Relaxed point defects in CaPt2Zn4 (I4/mmm)

Each is one defect in a periodic cell, named by the atoms that it adds and removes. Nearby atoms may have rearranged, and its site needn't be the most stable one. Unless it was free, the lattice is the bulk crystal's, which may come from another functional.

One Zn vacancy (Ca8Pt16Zn31), relaxed in r2SCAN:
55
Lattice="-6.4496 6.4496 -5.4127 6.4496 6.4496 -5.4127 6.4496 -6.4496 -5.4127" pbc="T T T"
Zn 5.223 5.223 -13.575
Pt 6.431 3.252 -12.172
Pt 3.252 6.431 -12.172
Ca 6.272 0.164 -10.825
Ca 0.703 0.703 -10.825
Zn 10.937 1.903 -10.825
Zn 3.901 1.978 -10.825
Zn 8.439 1.988 -10.825
Zn 1.978 3.901 -10.825
Zn 4.395 4.395 -10.825
Zn 8.423 4.449 -10.825
Ca 0.164 6.272 -10.825
Ca 6.379 6.379 -10.825
Zn 1.988 8.439 -10.825
Zn 4.449 8.423 -10.825
Zn 1.903 10.937 -10.825
Pt 9.642 -0.004 -9.467
Pt 6.431 3.252 -9.479
Pt 3.252 6.431 -9.479
Pt -0.004 9.642 -9.467
Pt 3.275 -0.087 -9.443
Pt -0.087 3.275 -9.443
Zn 1.217 -1.217 -8.183
Zn 7.695 -1.237 -8.156
Zn -1.217 1.217 -8.183
Zn -1.237 7.695 -8.156
Zn 5.231 -1.219 -8.119
Zn 5.212 1.245 -8.082
Zn 7.674 1.224 -8.119
Ca 3.237 3.237 -8.069
Ca 9.668 3.218 -8.119
Zn -1.219 5.231 -8.119
Zn 1.245 5.212 -8.082
Zn 5.223 5.223 -8.076
Zn 1.224 7.674 -8.119
Ca 3.218 9.668 -8.119
Zn 1.237 1.237 -7.914
Pt 6.362 -3.174 -6.795
Pt 3.235 -0.023 -6.758
Pt -0.023 3.235 -6.758
Pt 6.446 3.193 -6.771
Pt -3.174 6.362 -6.795
Pt 3.193 6.446 -6.771
Zn 4.422 -2.02 -5.413
Zn 1.992 1.992 -5.413
Zn 4.511 1.983 -5.413
Zn -2.02 4.422 -5.413
Zn 1.983 4.511 -5.413
Zn 4.672 4.672 -5.413
Pt 3.235 -0.023 -4.067
Pt -0.023 3.235 -4.067
Zn 1.237 1.237 -2.911
Ca 3.237 3.237 -2.756
Zn 1.217 -1.217 -2.643
Zn -1.217 1.217 -2.643
